Relaxed surfaces of AlSc6B8O3 (P-3m1)

Miller indices refer to the conventional cell with roughly a = 3.1 Å, c = 21.7 Å. A slab's termination, or an adsorbate's site, needn't be the most stable one. Unless it was free, the lattice is the bulk crystal's, which may come from another functional.

A (0001) slab (2 Al, 16 B, 6 O and 12 Sc atoms), relaxed in r2SCAN:
36
Lattice="3.1 0 0 0 5.3693 0 0 0 36.6584" pbc="T T F"
Al 0 0.022 7.705
B 0 1.79 9.046
B 0 3.585 9.093
B 1.55 4.468 9.081
B 1.55 0.907 9.155
Sc 1.55 2.687 10.73
Sc 0 0.006 10.807
O 0 1.797 12.174
O 1.55 4.474 12.19
Sc 1.55 0.904 13.511
Sc 0 3.58 13.506
B 0 0.004 15.182
B 1.55 2.69 15.185
B 0 1.794 15.307
B 1.55 4.478 15.31
Sc 1.55 0.898 16.969
Sc 0 3.584 16.97
O 0 0.001 18.329
O 1.55 2.684 18.329
Sc 0 1.786 19.689
Sc 1.55 4.47 19.689
B 0 3.576 21.348
B 1.55 0.891 21.352
B 1.55 2.681 21.477
B 0 5.364 21.473
Sc 0 1.781 23.147
Sc 1.55 4.473 23.153
O 1.55 0.888 24.484
O 0 3.58 24.468
Sc 1.55 2.679 25.852
Sc 0 5.366 25.929
B 0 1.778 27.504
B 1.55 0.894 27.612
B 0 3.586 27.578
B 1.55 4.469 27.566
Al 1.55 2.663 28.954

A (0001) slab (1 Al, 8 B, 3 O and 6 Sc atoms), relaxed in r2SCAN with the first 10 atoms held:
18
Lattice="3.1 0 0 -1.55 2.6847 0 0 0 35.3215" pbc="T T F"
B 1.55 0.895 12.444
B 0 1.79 12.379
Sc 0 0 14.164
O 0 1.79 15.501
Sc 1.55 0.895 16.876
B 0 0 18.533
B 0 1.79 18.661
Sc 1.55 0.895 20.325
O 0 0 21.686
Sc 0 1.79 23.047
Sc 0 0 7.435
B 1.55 0.895 9.201
B 0 1.79 9.192
Al 0 0 10.806
B 1.55 0.895 24.689
B 0 0 24.757
Sc 0 1.79 26.73
O 1.55 0.895 27.55
